Relaxed structures: R-3m Sr3P2O8(0001) on P-3m1 BaMg2Sb2(0001)

3 cells of Sr3P2O8(0001) on 4 of BaMg2Sb2(0001), with [1-100] along [11-20]; the film is strained by +2.8% and +2.8% in the plane and −1.3% along its normal. The learned potential PET-MAD placed the film on the substrate, for up to three pairs of terminations. DFT then relaxed up to 6 Å on each side of the interface, with the rest of the substrate held and the rest of the film rigid, and the same atoms of each slab alone.

The interface (12 Ba, 24 Mg, 72 O, 18 P, 24 Sb and 27 Sr atoms), relaxed in r2SCAN+rVV10:
177
Lattice="9.5518 0 0 -4.7759 8.2721 0 0 0 56" pbc="T T F"
Mg 2.383 1.381 6.958
Mg 7.159 1.381 6.958
Mg -0.004 5.517 6.958
Mg 4.771 5.517 6.958
Sb -0.002 2.758 7.491
Sb 4.774 2.758 7.491
Sb -2.39 6.894 7.491
Sb 2.386 6.894 7.491
Ba 0.001 0.003 9.796
Ba 4.777 0.003 9.796
Ba -2.387 4.139 9.796
Ba 2.389 4.139 9.796
Sb 2.388 1.379 11.978
Sb 7.164 1.379 11.978
Sb 0 5.515 11.978
Sb 4.776 5.515 11.978
Mg 0 2.757 12.856
Mg 4.776 2.757 12.856
Mg -2.388 6.893 12.856
Mg 2.388 6.893 12.856
Mg 2.388 1.379 14.874
Mg 7.164 1.379 14.874
Mg 0 5.515 14.874
Mg 4.776 5.515 14.874
Sb 0 2.757 15.752
Sb 4.776 2.757 15.752
Sb -2.388 6.893 15.752
Sb 2.388 6.893 15.752
Ba 0 0 17.939
Ba 4.776 0 17.939
Ba -2.388 4.136 17.939
Ba 2.388 4.136 17.939
Sb 2.388 1.379 20.127
Sb 7.164 1.379 20.127
Sb 0 5.515 20.127
Sb 4.776 5.515 20.127
Mg 0 2.757 21.005
Mg 4.776 2.757 21.005
Mg -2.388 6.893 21.005
Mg 2.388 6.893 21.005
Mg 2.388 1.379 23.023
Mg 7.164 1.379 23.023
Mg 0 5.515 23.023
Mg 4.776 5.515 23.023
Sb 0 2.757 23.901
Sb 4.776 2.757 23.901
Sb -2.388 6.893 23.901
Sb 2.388 6.893 23.901
Ba 2.453 4.166 26.064
Ba 7.106 4.178 26.065
Ba 4.769 8.202 26.063
Ba 0 8.271 26.139
Mg -0.003 2.758 28.231
Sb 4.774 5.518 28.272
Sb 2.4 1.33 28.37
Sb 7.109 1.395 28.361
Sb 0.034 5.553 28.365
Mg 4.724 2.819 29.292
Mg -2.413 6.82 29.296
Mg 2.465 6.911 29.295
Sr 4.776 0.006 31.285
O 4.562 2.738 31.395
Sr 0.015 2.762 31.372
O -2.258 6.724 31.4
O 2.478 7.09 31.4
Sr 4.777 5.511 31.453
O 2.472 4.032 31.895
O -2.34 4.264 31.884
O 4.645 8.261 31.877
O 7.229 1.276 31.98
O 2.45 1.492 32
O -0.122 5.506 31.985
P 3.243 2.764 32.285
P -1.618 5.56 32.279
P 3.164 8.231 32.275
O 0.012 8.269 33.626
O -0.017 2.757 33.654
Sr 6.264 2.785 33.695
O 4.783 5.531 33.727
Sr 1.676 5.619 33.692
Sr -3.154 8.148 33.693
O 3.666 2.824 33.765
O -1.869 5.888 33.763
O 3.012 7.851 33.761
P 4.781 0.003 35.158
P 0 2.76 35.173
P 4.78 5.521 35.251
O 3.314 0.057 35.668
O 5.559 1.246 35.672
O 0.745 1.487 35.663
O -1.471 2.756 35.676
O 0.736 4.04 35.66
O 5.565 4.276 35.741
O 3.311 5.462 35.742
O 5.465 6.82 35.75
O 0.691 6.98 35.675
Sr 7.965 0.004 36.211
Sr 3.189 2.761 36.211
Sr -1.587 5.519 36.211
Sr 1.596 0.004 37.715
Sr 6.372 2.761 37.715
Sr 1.596 5.519 37.715
O 6.251 0.032 38.265
O 4.021 1.263 38.268
O -0.705 1.474 38.267
O 1.475 2.789 38.265
O -0.754 4.02 38.268
O 4.071 4.232 38.267
O 6.251 5.546 38.265
O 4.021 6.778 38.268
O -0.705 6.989 38.267
P 4.782 0.004 38.778
P 0.006 2.761 38.778
P 4.782 5.519 38.778
O 1.6 0.001 40.112
O 6.376 2.758 40.112
O 1.6 5.516 40.112
Sr 7.963 0.004 40.209
Sr 3.188 2.762 40.209
Sr -1.588 5.519 40.209
O 4.784 0.003 40.307
O 0.008 2.761 40.307
O 4.784 5.518 40.307
P 1.598 0.003 41.641
P 6.374 2.76 41.641
P 1.598 5.518 41.641
O 2.307 1.291 42.151
O 7.133 1.503 42.154
O 4.904 2.732 42.151
O 7.083 4.048 42.151
O 2.358 4.26 42.154
O 0.128 5.489 42.151
O 2.307 6.806 42.151
O -2.418 7.018 42.154
O -4.648 8.247 42.151
Sr 4.781 0.004 42.705
Sr 0.005 2.761 42.705
Sr 4.781 5.519 42.705
Sr 7.964 0.004 44.209
Sr 3.188 2.761 44.209
Sr -1.588 5.519 44.209
O 3.067 0.013 44.74
O 0.853 1.271 44.743
O 5.646 1.483 44.74
O 7.843 2.77 44.74
O 5.629 4.029 44.743
O 0.87 4.24 44.74
O 3.067 5.527 44.74
O 0.853 6.786 44.743
O -3.905 6.997 44.74
P 1.597 0.003 45.234
P 6.373 2.76 45.234
P 1.597 5.518 45.234
O 3.192 2.748 46.598
O -1.584 5.505 46.598
O 3.192 8.263 46.598
Sr 4.779 0.01 46.767
Sr 0.004 2.767 46.767
O 6.373 2.755 46.767
O 1.598 5.513 46.767
Sr 4.779 5.524 46.767
O -3.178 8.27 46.767
P 7.964 0.002 48.139
P 3.188 2.759 48.139
P -1.587 5.516 48.139
O 8.642 1.292 48.662
O 3.965 1.53 48.674
O 1.734 2.705 48.665
O 3.866 4.049 48.662
O -0.811 4.287 48.674
O -3.042 5.462 48.665
O -0.91 6.806 48.662
O 3.965 7.045 48.674
O 1.734 8.22 48.665
Sr 1.597 0.003 49.031
Sr 6.373 2.76 49.031
Sr 1.597 5.518 49.031

The strained slab of R-3m Sr3P2O8(0001) alone (72 O, 18 P and 27 Sr atoms), relaxed in r2SCAN+rVV10:
117
Lattice="9.5518 0 0 -4.7759 8.2721 0 0 0 30.72" pbc="T T F"
Sr 4.8 0.008 6.537
Sr 0.025 2.768 6.538
Sr 4.802 5.523 6.538
O 2.591 1.456 6.825
O -2.187 4.214 6.827
O 2.591 6.971 6.825
O 7.144 1.207 6.92
O 2.367 3.964 6.921
O -2.406 6.723 6.92
O 9.43 0.142 6.954
O 4.654 2.9 6.953
O -0.122 5.655 6.954
P 3.189 2.754 7.428
P -1.587 5.512 7.429
P 3.189 8.268 7.428
Sr 1.668 0.069 8.81
O -0.063 2.708 8.802
Sr 6.442 2.824 8.81
O 4.712 5.467 8.802
Sr 1.669 5.584 8.81
O -0.061 8.224 8.802
O 3.117 2.67 8.964
O -1.661 5.43 8.965
O 3.114 8.186 8.964
P -0.005 2.754 10.335
P 4.77 5.511 10.335
P -0.005 8.269 10.335
O 5.507 1.281 10.79
O 0.745 1.491 10.832
O 0.731 4.038 10.789
O 5.521 4.249 10.832
O 5.507 6.796 10.789
O 0.745 7.006 10.832
O -1.467 2.75 10.857
O 3.309 5.508 10.858
O -1.466 8.265 10.857
Sr 7.967 0.007 11.363
Sr 3.191 2.764 11.363
Sr -1.585 5.522 11.363
Sr 1.598 0.007 12.867
Sr 6.374 2.764 12.867
Sr 1.598 5.522 12.867
O 6.253 0.035 13.416
O 4.023 1.266 13.42
O -0.703 1.477 13.419
O 1.477 2.792 13.416
O -0.752 4.024 13.42
O 4.073 4.235 13.419
O 6.253 5.55 13.416
O 4.024 6.781 13.42
O -0.703 6.992 13.419
P 4.784 0.007 13.929
P 0.008 2.765 13.929
P 4.784 5.522 13.929
O 1.602 0.004 15.263
O 6.378 2.761 15.263
O 1.602 5.519 15.263
Sr 7.965 0.008 15.361
Sr 3.19 2.765 15.361
Sr -1.586 5.522 15.361
O 4.786 0.006 15.459
O 0.01 2.764 15.459
O 4.786 5.521 15.459
P 1.6 0.006 16.793
P 6.376 2.764 16.793
P 1.6 5.521 16.793
O 2.309 1.294 17.303
O 7.136 1.506 17.306
O 4.906 2.735 17.303
O 7.085 4.051 17.303
O 2.36 4.263 17.306
O 0.13 5.492 17.303
O 2.309 6.809 17.303
O -2.416 7.021 17.306
O -4.646 8.25 17.303
Sr 4.783 0.007 17.856
Sr 0.007 2.764 17.856
Sr 4.783 5.522 17.856
Sr 7.966 0.007 19.36
Sr 3.19 2.764 19.36
Sr -1.586 5.522 19.36
O 3.069 0.016 19.892
O 0.855 1.274 19.895
O 5.648 1.486 19.891
O 7.845 2.773 19.892
O 5.631 4.032 19.895
O 0.872 4.243 19.891
O 3.069 5.53 19.892
O 0.855 6.789 19.895
O -3.903 7.001 19.891
P 1.599 0.006 20.385
P 6.375 2.764 20.385
P 1.599 5.521 20.385
O 3.194 2.751 21.749
O -1.582 5.508 21.749
O 3.194 8.266 21.749
O 1.6 0.001 21.919
Sr 4.782 0.013 21.919
Sr 0.006 2.77 21.919
O 6.375 2.759 21.919
O 1.6 5.516 21.919
Sr 4.782 5.528 21.919
P 7.966 0.005 23.29
P 3.191 2.762 23.29
P -1.585 5.519 23.29
O 8.644 1.295 23.813
O 3.967 1.533 23.826
O 1.736 2.708 23.817
O 3.868 4.052 23.813
O -0.809 4.291 23.826
O -3.04 5.465 23.817
O -0.908 6.81 23.813
O 3.967 7.048 23.826
O 1.736 8.223 23.817
Sr 1.599 0.006 24.183
Sr 6.375 2.764 24.183
Sr 1.599 5.521 24.183
